Relaxed structures from a DFT study of an N vacancy near the interface of SiO2 on the polar faces of GaN

They can include metastable forms and reference structures, such as a clean host or a free molecule. Learned potentials proposed many of the starting structures, and made any amorphous part.

A periodic cell (Ga79H6N74O73Si33, charge +2, net moment 1 μB), relaxed in r2SCAN:
265
Lattice="11.4786 0 0 -0.4415 11.4701 0 0.483 -0.349 25.1699" pbc="T T T"
N 2.295 8.86 0.444
N 8.451 7.211 0.515
N 4.586 11.125 0.61
N 9.374 4.194 0.715
N 3.215 5.745 0.728
N 0.112 6.492 0.729
N 5.402 8.022 0.696
N 6.241 4.892 0.759
N 10.701 9.573 0.836
N 1.88 0.471 0.856
N 10.306 1.198 0.918
N 7.189 1.937 0.908
N 1.002 3.48 0.861
N 7.714 10.362 0.853
N 4.102 2.735 0.978
Ga 4.065 9.36 1.215
Ga 3.711 0.894 1.346
Ga 8.006 5.443 1.269
Ga 1.874 7.075 1.266
Ga 10.244 7.744 1.253
Ga 7.191 8.557 1.324
Ga 1.022 10.1 1.317
Ga 6.75 0.123 1.383
Ga 8.969 2.442 1.44
Ga 2.755 4.008 1.441
Ga 11.115 4.75 1.366
Ga 4.99 6.214 1.375
Ga 0.556 1.714 1.503
Ga 5.872 3.197 1.531
Ga 9.447 10.899 1.496
N 4.085 9.327 3.229
N 3.671 0.901 3.34
N 11.139 4.733 3.335
N 8.052 5.505 3.273
N 4.979 6.265 3.326
N 1.891 7.055 3.262
N 10.243 7.784 3.258
N 7.182 8.544 3.29
N 1.014 10.079 3.289
N 6.745 0.131 3.355
N 0.576 1.688 3.432
N 8.943 2.447 3.403
N 2.759 3.987 3.383
N 9.411 10.854 3.429
N 5.861 3.201 3.452
Ga 3.209 5.78 3.947
Ga 0.114 6.531 3.901
Ga 8.499 7.27 3.934
Ga 5.404 8.059 3.917
Ga 2.342 8.825 3.926
Ga 10.737 9.55 3.941
Ga 1.906 0.386 3.959
Ga 10.281 1.18 4.021
Ga 7.183 1.909 4.011
Ga 4.076 2.688 4
Ga 0.993 3.484 3.998
Ga 9.368 4.248 3.962
Ga 6.307 5.006 3.978
Ga 7.627 10.325 3.963
Ga 4.536 11.089 3.955
N 1.891 0.386 5.926
N 0.992 3.469 5.944
N 9.366 4.249 5.932
N 6.299 5.008 5.944
N 3.227 5.769 5.908
N 0.123 6.525 5.897
N 8.5 7.282 5.925
N 5.418 8.053 5.911
N 2.345 8.832 5.903
N 10.743 9.563 5.912
N 7.628 10.329 5.936
N 4.539 11.094 5.934
N 10.279 1.171 5.983
N 7.168 1.922 5.962
N 4.074 2.7 5.965
Ga 3.647 0.899 6.549
Ga 8.933 2.455 6.537
Ga 11.142 4.734 6.53
Ga 1.907 7.044 6.501
Ga 10.273 7.797 6.519
Ga 9.408 10.827 6.533
Ga 6.747 0.134 6.561
Ga 0.591 1.675 6.555
Ga 5.852 3.222 6.555
Ga 2.749 4 6.551
Ga 8.047 5.507 6.574
Ga 4.979 6.276 6.572
Ga 7.176 8.558 6.551
Ga 4.104 9.317 6.567
Ga 1.015 10.087 6.564
N 1.93 7.045 8.444
N 6.76 0.138 8.535
N 3.642 0.907 8.514
N 0.604 1.666 8.527
N 8.916 2.459 8.486
N 5.846 3.238 8.525
N 2.72 4.016 8.506
N 11.131 4.712 8.502
N 10.264 7.802 8.517
N 9.428 10.816 8.5
N 8.032 5.51 8.59
N 4.994 6.271 8.563
N 7.192 8.561 8.558
N 4.123 9.313 8.561
N 1.016 10.092 8.561
Ga 10.269 1.176 9.007
Ga 0.168 6.516 8.987
Ga 7.156 1.945 9.127
Ga 4.048 2.73 9.063
Ga 9.365 4.216 9.129
Ga 8.508 7.288 9.081
Ga 2.331 8.795 9.144
Ga 4.538 11.133 9.119
Ga 1.908 0.398 9.217
Ga 0.986 3.451 9.165
Ga 6.266 4.986 9.246
Ga 3.213 5.772 9.181
Ga 5.448 8.031 9.202
Ga 10.746 9.566 9.184
Ga 7.671 10.353 9.158
N 10.233 1.186 10.894
N 0.214 6.516 10.868
N 3.99 2.768 10.954
N 7.12 1.954 11.088
N 9.345 4.212 11.126
N 3.231 5.771 11.117
N 2.365 8.791 11.109
N 7.743 10.361 11.118
N 4.524 11.152 11.108
N 0.907 3.425 11.21
O 8.513 7.274 11.214
N 5.489 8.051 11.245
N 1.923 0.407 11.291
N 6.251 4.969 11.337
N 10.775 9.496 11.25
Ga 11.124 4.822 11.547
Ga 4.115 9.35 11.491
Ga 10.407 7.652 11.646
Ga 6.778 0.163 11.697
Ga 3.739 1.048 11.743
Ga 0.437 1.573 11.7
Ga 8.915 2.378 11.665
Ga 5.712 3.1 11.747
Ga 9.529 10.918 11.693
Ga 2.725 3.999 11.802
Ga 1.901 6.999 11.803
Ga 8.038 5.395 11.873
Ga 7.185 8.702 11.929
Ga 1.102 10.045 11.932
Ga 4.904 6.275 11.982
O 10.485 6.103 12.983
O 10.928 0.321 13.193
O 4.871 2.01 13.203
H 2.726 3.95 13.326
H 1.599 6.893 13.3
O 8.909 2.002 13.44
O 6.189 11.224 13.42
O 7.454 8.906 13.711
O 1.434 9.772 13.677
O 4.862 6.366 13.802
Si 9.801 0.933 14.258
Si 9.662 5.666 14.292
Si 7.07 10.338 14.43
Si 4.949 2.412 14.802
O 6.091 3.608 14.803
O 3.197 8.1 14.821
O 8.475 11.134 14.763
O 10.059 4.265 14.896
Si 2.379 9.499 14.943
O 3.522 10.664 14.967
Si 3.959 6.704 15.107
O 9.633 6.939 15.241
O 3.51 2.945 15.314
O 2.842 5.524 15.317
O 10.581 1.716 15.44
O 0.945 3.607 15.598
O 5.429 1.2 15.74
O 6.079 10.224 15.713
O 7.481 5.782 15.783
Si 10.885 3.233 15.911
Si 2.485 4.059 15.908
Si 4.719 11.079 15.992
Si 6.794 4.292 16.102
O 1.538 9.499 16.305
Si 8.492 6.961 16.411
O 4.829 6.844 16.504
O 7.905 3.284 16.677
O 8.15 8.521 16.65
O 10.495 9.829 16.837
O 5.639 4.493 17.206
O 10.339 3.408 17.43
O 2.576 4.109 17.492
Si 0.49 9.562 17.512
Si 9.018 9.643 17.489
O 4.221 10.8 17.495
O 8.115 10.972 17.659
Si 5.268 5.963 17.815
O 9.105 6.412 17.789
Si 8.816 3.201 18.033
O 0.506 8.142 18.309
O 0.907 10.78 18.51
O 6.63 6.445 18.595
O 8.602 1.81 18.792
Si 2.74 4.855 18.906
O 4.063 5.808 18.859
Si 4.883 -0.185 19.032
Si 8.017 0.312 18.978
Si 8.144 5.964 19.034
O 9.358 9.176 19.003
O 6.428 0.281 19.115
O 8.336 4.355 19.069
O 1.463 5.794 19.206
O 3.999 1.15 19.286
Si 0.996 7.292 19.608
O 2.93 3.647 19.932
Si 1.199 -0.146 20.044
O 4.048 10.035 20.008
O 2.278 8.045 20.232
O 1.639 1.399 20.254
Si 3.124 2.089 20.289
O 8.152 11.076 20.321
O 8.616 6.631 20.407
Si 9.43 10.094 20.355
O 10.698 11.083 20.46
O 11.238 7.126 20.66
Si 2.881 9.374 20.941
O 1.694 10.469 21.038
Si 9.771 7.359 21.295
O 9.473 8.943 21.471
O 3.937 2.188 21.678
O 5.343 0.042 22.328
O 3.244 8.93 22.466
Si 4.825 1.478 22.81
O 9.636 6.737 22.805
O 5.728 8.962 23.413
O 4.918 4.474 23.514
O 1.119 7.647 23.512
O 6.042 2.238 23.577
O 9.768 2.23 23.633
O 11.057 4.595 23.553
O 2.323 5.036 23.572
O 1.116 1.193 23.738
O 8.36 4.425 23.65
O 6.963 6.562 23.659
O 7.786 -0.246 23.811
O 4.265 6.915 23.81
O 8.324 8.632 23.835
Si 2.287 8.702 23.777
Ga 5.599 10.704 23.773
O 9.912 10.652 23.834
Ga 0.762 5.898 23.931
Si 8.519 7.044 23.938
O 1.639 10.201 23.876
O 3.699 1.032 23.961
Ga 6.6 4.003 23.97
Ga 10.851 0.895 24.106
Si 9.787 3.771 24.056
Si 3.772 5.383 24.096
Si 5.727 7.561 24.09
Si 8.444 10.168 24.246
Si 2.307 0.28 24.26
H 1.496 3.079 25.006
H 11.128 9.345 24.989
H 7.643 1.558 25.051
H 4.666 2.412 25.131

A periodic cell (Ga79H6N74O73Si33, charge +2, net moment 1 μB), relaxed in r2SCAN:
265
Lattice="11.4786 0 0 -0.4415 11.4701 0 0.483 -0.349 25.1699" pbc="T T T"
N 2.308 8.889 0.438
N 8.466 7.245 0.521
N 4.605 11.159 0.598
N 9.39 4.226 0.71
N 3.233 5.779 0.725
N 0.125 6.522 0.726
N 5.42 8.059 0.69
N 6.258 4.928 0.751
N 10.72 9.608 0.83
N 7.732 10.397 0.843
N 1.899 0.505 0.854
N 10.325 1.232 0.91
N 7.207 1.972 0.897
N 1.023 3.516 0.854
N 4.124 2.773 0.971
Ga 10.263 7.78 1.247
Ga 4.082 9.395 1.205
Ga 3.734 0.93 1.332
Ga 8.024 5.475 1.266
Ga 1.89 7.106 1.257
Ga 7.207 8.593 1.32
Ga 1.041 10.133 1.313
Ga 6.768 0.158 1.37
Ga 8.988 2.475 1.431
Ga 2.775 4.045 1.438
Ga 11.131 4.782 1.36
Ga 5.009 6.25 1.368
Ga 0.575 1.751 1.492
Ga 5.894 3.234 1.524
Ga 9.464 10.934 1.486
N 1.915 7.096 3.249
N 10.267 7.826 3.25
N 4.109 9.367 3.221
N 6.769 0.172 3.344
N 3.699 0.943 3.327
N 11.162 4.772 3.33
N 8.076 5.545 3.27
N 5.005 6.307 3.321
N 7.206 8.584 3.284
N 1.04 10.119 3.284
N 0.6 1.733 3.421
N 8.967 2.489 3.394
N 5.89 3.244 3.446
N 2.784 4.031 3.381
N 9.432 10.897 3.419
Ga 1.932 0.432 3.939
Ga 3.234 5.828 3.941
Ga 0.14 6.573 3.885
Ga 8.524 7.311 3.927
Ga 5.431 8.101 3.912
Ga 2.368 8.861 3.917
Ga 10.758 9.593 3.929
Ga 4.562 11.129 3.942
Ga 10.305 1.223 4.006
Ga 7.209 1.949 4.002
Ga 4.106 2.731 3.985
Ga 1.017 3.527 3.992
Ga 9.391 4.289 3.958
Ga 6.333 5.05 3.977
Ga 7.649 10.365 3.954
N 1.923 0.442 5.905
N 4.114 2.751 5.948
N 1.023 3.52 5.943
N 9.396 4.294 5.932
N 6.332 5.059 5.947
N 3.256 5.829 5.904
N 0.156 6.574 5.874
N 8.533 7.327 5.914
N 5.454 8.101 5.905
N 2.378 8.869 5.896
N 10.767 9.616 5.897
N 7.653 10.37 5.926
N 4.569 11.139 5.924
N 10.309 1.221 5.967
N 7.203 1.967 5.955
Ga 3.681 0.952 6.523
Ga 0.617 1.721 6.537
Ga 8.967 2.499 6.534
Ga 5.89 3.269 6.545
Ga 2.792 4.054 6.523
Ga 11.172 4.797 6.516
Ga 1.923 7.087 6.509
Ga 10.308 7.842 6.501
Ga 1.049 10.137 6.522
Ga 9.428 10.881 6.513
Ga 6.779 0.179 6.552
Ga 8.084 5.56 6.581
Ga 5.011 6.33 6.57
Ga 7.213 8.597 6.556
Ga 4.138 9.361 6.558
N 6.794 0.188 8.525
N 3.684 0.971 8.488
N 0.635 1.719 8.525
N 8.956 2.498 8.489
N 5.893 3.288 8.519
N 2.782 4.081 8.472
N 11.169 4.787 8.487
N 1.939 7.09 8.469
N 10.326 7.863 8.475
N 1.063 10.155 8.501
N 9.435 10.885 8.475
N 8.083 5.555 8.596
N 5.029 6.336 8.567
N 7.234 8.596 8.56
N 4.158 9.362 8.556
Ga 10.297 1.218 9.02
Ga 4.092 2.79 9.043
Ga 7.194 1.989 9.125
Ga 1.041 3.536 9.081
Ga 9.421 4.251 9.126
Ga 0.186 6.571 9.054
Ga 2.355 8.855 9.12
Ga 10.784 9.66 9.107
Ga 4.572 11.188 9.093
Ga 1.961 0.438 9.159
Ga 6.303 5.045 9.227
Ga 3.249 5.836 9.179
Ga 8.569 7.34 9.156
Ga 5.492 8.092 9.22
Ga 7.692 10.387 9.163
N 10.313 1.215 10.943
N 4.031 2.832 10.94
N 0.111 6.604 11.003
N 7.162 2.014 11.105
N 0.996 3.53 11.083
N 9.438 4.184 11.111
N 3.244 5.85 11.119
N 2.349 8.88 11.075
N 10.781 9.589 11.099
N 7.732 10.448 11.114
N 4.54 11.23 11.07
Ga 10.086 7.786 11.216
N 1.962 0.447 11.275
N 6.274 5.034 11.317
N 5.471 8.135 11.29
Ga 0.571 1.715 11.436
Ga 4.081 9.443 11.477
Ga 11.189 4.845 11.588
Ga 6.768 0.248 11.719
Ga 3.76 1.107 11.715
Ga 8.978 2.373 11.708
Ga 5.743 3.158 11.732
Ga 9.529 10.92 11.7
Ga 2.77 4.074 11.762
Ga 8.073 5.3 11.797
Ga 1.88 7.106 11.852
Ga 1.034 10.072 11.9
Ga 4.912 6.345 12.006
Ga 6.942 9.029 12.154
O 4.934 1.991 13.176
O 10.64 -0.075 13.344
H 2.681 3.934 13.282
O 8.811 5.855 13.315
O 6.083 10.724 13.252
O 8.831 1.867 13.442
O 11.355 5.397 13.502
O 1.338 9.669 13.63
O 4.787 6.301 13.825
O 7.536 8.795 13.854
H 0.702 5.221 13.99
Si 9.659 0.776 14.322
Si 9.921 5.488 14.404
Si 6.969 10.176 14.55
Si 4.959 2.379 14.789
O 6.117 3.549 14.834
O 3.062 8 14.821
Si 2.267 9.42 14.911
O 3.405 10.594 14.926
O 8.145 11.202 14.961
O 9.881 4.045 15.081
Si 3.853 6.615 15.115
O 3.494 2.893 15.266
O 2.695 5.432 15.262
O 10.541 1.539 15.453
O 9.947 6.684 15.468
O 0.877 3.484 15.641
O 5.388 1.096 15.66
O 5.883 10.071 15.736
Si 2.432 3.952 15.905
O 7.545 5.702 15.893
Si 10.809 3.043 15.985
Si 4.572 11.009 15.983
Si 6.831 4.228 16.146
O 1.455 9.462 16.286
O 4.704 6.726 16.523
Si 8.646 6.814 16.456
O 8.243 8.383 16.605
O 7.855 3.152 16.76
O 10.448 9.853 16.879
O 5.625 4.42 17.203
O 10.311 3.176 17.53
O 2.602 4.026 17.476
Si 8.981 9.548 17.5
Si 0.445 9.557 17.523
O 4.052 10.804 17.483
O 8.002 10.82 17.692
Si 5.237 5.87 17.831
O 9.121 6.338 17.915
Si 8.767 3.064 18.111
O 0.47 8.146 18.332
O 0.894 10.777 18.507
O 6.591 6.348 18.633
O 8.513 1.676 18.867
Si 2.694 4.791 18.892
O 4.043 5.701 18.894
Si 4.768 -0.216 19.026
Si 7.919 0.178 19.006
O 9.315 9.07 19.011
O 6.327 0.173 19.105
O 8.303 4.252 19.122
O 1.416 5.754 19.102
Si 8.104 5.868 19.093
O 3.932 1.144 19.294
Si 0.954 7.23 19.585
O 2.781 3.595 19.943
O 3.916 10.01 19.995
Si 1.123 -0.209 20.056
O 2.251 7.93 20.249
O 1.603 1.309 20.349
Si 3.059 2.055 20.322
Si 9.372 10.009 20.347
O 8.044 10.925 20.345
O 10.598 11.059 20.396
O 8.559 6.536 20.481
O 11.203 7.021 20.639
Si 2.791 9.296 20.935
O 1.538 10.314 21.038
Si 9.752 7.285 21.3
O 9.489 8.876 21.472
O 3.925 2.207 21.674
O 5.344 0.067 22.314
O 3.223 8.912 22.455
Si 4.832 1.506 22.799
O 9.658 6.726 22.839
O 5.734 8.989 23.399
O 4.924 4.492 23.513
O 1.097 7.685 23.531
O 9.776 2.249 23.634
O 6.056 2.265 23.556
O 8.372 4.438 23.645
O 11.083 4.598 23.55
O 2.333 5.079 23.568
O 1.134 1.224 23.736
O 6.979 6.588 23.662
O 7.801 -0.221 23.799
O 4.287 6.939 23.807
Si 2.282 8.724 23.782
O 8.339 8.658 23.83
Ga 5.614 10.732 23.753
O 9.928 10.677 23.821
Ga 0.763 5.926 23.926
Si 8.534 7.07 23.948
O 1.666 10.236 23.872
O 3.718 1.065 23.964
Ga 6.612 4.03 23.959
Ga 10.869 0.92 24.097
Si 9.801 3.791 24.05
Si 3.785 5.413 24.092
Si 5.744 7.591 24.084
Si 8.46 10.195 24.236
Si 2.326 0.313 24.261
H 7.664 1.595 25.04
H 1.517 3.12 24.999
H 11.148 9.377 24.982
H 4.685 2.455 25.125

A periodic cell (Ga79H6N74O73Si33, charge +1), relaxed in r2SCAN:
265
Lattice="11.4786 0 0 -0.4415 11.4701 0 0.483 -0.349 25.1699" pbc="T T T"
N 2.31 8.859 0.45
N 8.465 7.209 0.516
N 4.6 11.127 0.619
N 9.389 4.193 0.719
N 3.229 5.744 0.737
N 0.126 6.491 0.737
N 5.416 8.021 0.704
N 6.254 4.891 0.763
N 10.716 9.573 0.841
N 1.895 0.471 0.86
N 10.32 1.197 0.922
N 7.204 1.936 0.914
N 1.017 3.479 0.867
N 7.727 10.364 0.859
N 4.118 2.734 0.983
Ga 4.079 9.36 1.228
Ga 8.02 5.442 1.278
Ga 1.888 7.074 1.279
Ga 10.258 7.744 1.264
Ga 7.206 8.556 1.333
Ga 1.037 10.099 1.326
Ga 6.765 0.124 1.397
Ga 3.725 0.894 1.361
Ga 11.13 4.75 1.377
Ga 5.005 6.213 1.386
Ga 0.57 1.713 1.512
Ga 8.984 2.442 1.451
Ga 5.888 3.197 1.541
Ga 2.771 4.006 1.453
Ga 9.461 10.898 1.506
N 4.103 9.326 3.237
N 3.688 0.9 3.348
N 11.156 4.732 3.34
N 8.069 5.504 3.276
N 4.998 6.264 3.332
N 1.909 7.054 3.269
N 10.26 7.783 3.263
N 7.201 8.543 3.295
N 1.032 10.079 3.294
N 6.763 0.13 3.364
N 0.592 1.686 3.437
N 8.961 2.447 3.409
N 2.777 3.986 3.39
N 9.428 10.854 3.436
N 5.879 3.2 3.458
Ga 0.131 6.53 3.916
Ga 8.517 7.268 3.949
Ga 5.425 8.057 3.934
Ga 2.359 8.825 3.938
Ga 1.922 0.385 3.973
Ga 10.298 1.179 4.037
Ga 7.201 1.909 4.026
Ga 4.095 2.688 4.015
Ga 1.009 3.483 4.01
Ga 9.384 4.249 3.977
Ga 6.327 5.006 3.994
Ga 3.229 5.779 3.961
Ga 10.754 9.548 3.954
Ga 7.646 10.322 3.979
Ga 4.554 11.088 3.969
N 1.91 0.385 5.934
N 1.011 3.469 5.948
N 9.384 4.25 5.938
N 3.251 5.767 5.915
N 0.143 6.524 5.902
N 8.521 7.279 5.928
N 5.443 8.05 5.92
N 2.366 8.833 5.907
N 10.763 9.56 5.918
N 7.65 10.325 5.945
N 4.56 11.092 5.94
N 10.299 1.17 5.992
N 7.189 1.922 5.971
N 4.096 2.699 5.974
N 6.325 5.007 5.951
Ga 11.159 4.732 6.548
Ga 1.928 7.042 6.51
Ga 10.29 7.795 6.541
Ga 6.769 0.132 6.575
Ga 3.667 0.897 6.562
Ga 0.611 1.676 6.572
Ga 8.954 2.459 6.558
Ga 5.875 3.225 6.575
Ga 2.767 3.999 6.564
Ga 8.07 5.51 6.608
Ga 5.006 6.271 6.593
Ga 7.203 8.551 6.578
Ga 4.128 9.313 6.579
Ga 1.034 10.084 6.58
Ga 9.43 10.824 6.551
N 1.958 7.044 8.444
N 6.783 0.134 8.539
N 3.664 0.903 8.52
N 0.628 1.668 8.537
N 8.938 2.462 8.498
N 5.87 3.244 8.536
N 2.739 4.013 8.511
N 11.149 4.711 8.505
N 10.285 7.798 8.519
N 9.453 10.812 8.509
N 8.059 5.515 8.601
N 5.028 6.261 8.574
N 7.224 8.555 8.57
N 4.15 9.309 8.563
N 1.038 10.089 8.569
Ga 10.291 1.176 9.018
Ga 0.191 6.515 8.995
Ga 7.176 1.945 9.137
Ga 4.071 2.731 9.07
Ga 4.561 11.129 9.131
Ga 1.929 0.397 9.23
Ga 1 3.459 9.188
Ga 9.383 4.224 9.181
Ga 3.243 5.77 9.185
Ga 8.539 7.283 9.161
Ga 5.478 8.024 9.214
Ga 2.358 8.793 9.152
Ga 10.768 9.551 9.209
Ga 7.695 10.349 9.174
Ga 6.311 4.985 9.302
N 10.26 1.177 10.9
N 0.254 6.517 10.86
N 4.004 2.758 10.956
N 7.132 1.948 11.09
N 9.358 4.214 11.142
N 3.267 5.767 11.112
N 2.399 8.793 11.111
N 7.765 10.366 11.129
N 4.547 11.147 11.112
N 0.925 3.434 11.223
O 8.562 7.331 11.198
N 5.522 8.042 11.246
N 1.941 0.404 11.299
N 10.803 9.483 11.26
N 6.29 4.951 11.366
Ga 4.152 9.34 11.496
Ga 11.132 4.844 11.596
Ga 6.805 0.161 11.709
Ga 0.458 1.581 11.704
Ga 8.939 2.385 11.654
Ga 5.723 3.095 11.748
Ga 10.443 7.621 11.699
Ga 9.558 10.909 11.702
Ga 3.757 1.041 11.754
Ga 2.745 4.001 11.8
Ga 1.932 6.992 11.795
Ga 7.242 8.675 11.916
Ga 1.12 10.035 11.928
Ga 4.94 6.26 11.989
Ga 8.037 5.296 12.162
O 10.631 6.132 13.031
O 10.928 0.313 13.207
O 4.838 1.99 13.212
H 2.774 3.967 13.323
H 1.679 6.9 13.296
O 8.866 1.951 13.415
O 6.181 11.243 13.433
O 7.43 8.912 13.708
O 1.42 9.754 13.678
O 4.852 6.382 13.809
Si 9.481 5.638 14.096
Si 9.784 0.925 14.254
Si 7.059 10.338 14.428
Si 4.883 2.401 14.809
O 6.001 3.613 14.82
O 9.962 4.281 14.822
O 8.469 11.122 14.776
O 3.181 8.095 14.855
Si 2.363 9.49 14.944
O 3.506 10.657 14.96
Si 3.945 6.695 15.114
O 9.457 6.888 15.118
O 3.432 2.911 15.318
O 2.834 5.509 15.308
O 10.546 1.746 15.417
O 0.88 3.655 15.549
O 6.064 10.228 15.713
O 5.381 1.199 15.754
Si 10.805 3.295 15.832
Si 2.422 4.056 15.889
O 7.329 5.787 15.858
Si 4.699 11.072 15.986
Si 6.707 4.282 16.125
O 1.522 9.511 16.308
Si 8.422 6.935 16.356
O 4.787 6.827 16.529
O 8.121 8.508 16.637
O 7.827 3.266 16.671
O 10.475 9.81 16.832
O 5.557 4.45 17.247
O 10.282 3.448 17.37
O 2.497 4.107 17.479
Si 0.468 9.553 17.507
Si 8.992 9.618 17.471
O 4.202 10.778 17.491
O 8.098 10.955 17.646
O 9.053 6.408 17.745
Si 5.224 5.938 17.833
Si 8.78 3.205 17.995
O 0.499 8.133 18.305
O 0.879 10.768 18.515
O 6.579 6.416 18.628
O 8.593 1.807 18.759
Si 2.691 4.836 18.896
O 4.006 5.797 18.869
Si 4.872 -0.199 19.021
Si 8.005 0.312 18.952
Si 8.116 5.957 19.003
O 9.338 9.167 18.992
O 6.413 0.277 19.101
O 8.309 4.347 19.051
O 1.417 5.773 19.227
O 3.979 1.13 19.279
Si 0.979 7.285 19.606
O 2.895 3.62 19.915
O 4.04 10.025 20.008
Si 1.181 -0.17 20.052
O 2.274 8.024 20.226
O 1.629 1.372 20.275
Si 3.111 2.07 20.284
Si 9.404 10.086 20.341
O 8.139 11.084 20.302
O 8.61 6.617 20.378
O 10.683 11.06 20.475
O 11.223 7.151 20.666
Si 2.875 9.353 20.934
O 1.679 10.437 21.037
Si 9.744 7.357 21.278
O 9.42 8.937 21.462
O 3.944 2.18 21.663
O 5.344 0.036 22.339
O 3.248 8.911 22.459
Si 4.829 1.479 22.805
O 9.62 6.734 22.791
O 5.729 8.964 23.426
O 4.925 4.471 23.522
O 1.125 7.651 23.525
O 6.052 2.239 23.565
O 9.788 2.232 23.634
O 11.06 4.607 23.555
O 2.332 5.037 23.581
O 1.126 1.188 23.742
O 8.368 4.418 23.655
O 6.967 6.562 23.666
O 7.797 -0.247 23.814
O 4.274 6.913 23.819
O 8.329 8.632 23.846
Si 2.302 8.699 23.781
Ga 5.607 10.708 23.786
O 9.921 10.65 23.836
Ga 0.772 5.902 23.942
Si 8.525 7.043 23.941
O 1.669 10.204 23.876
O 3.705 1.049 23.962
Ga 6.608 4.001 23.976
Ga 10.862 0.893 24.114
Si 9.799 3.772 24.061
Si 3.781 5.383 24.108
Si 5.734 7.562 24.102
Si 2.323 0.283 24.267
Si 8.454 10.168 24.253
H 1.512 3.078 25.013
H 11.142 9.343 24.994
H 7.66 1.556 25.057
H 4.678 2.408 25.137
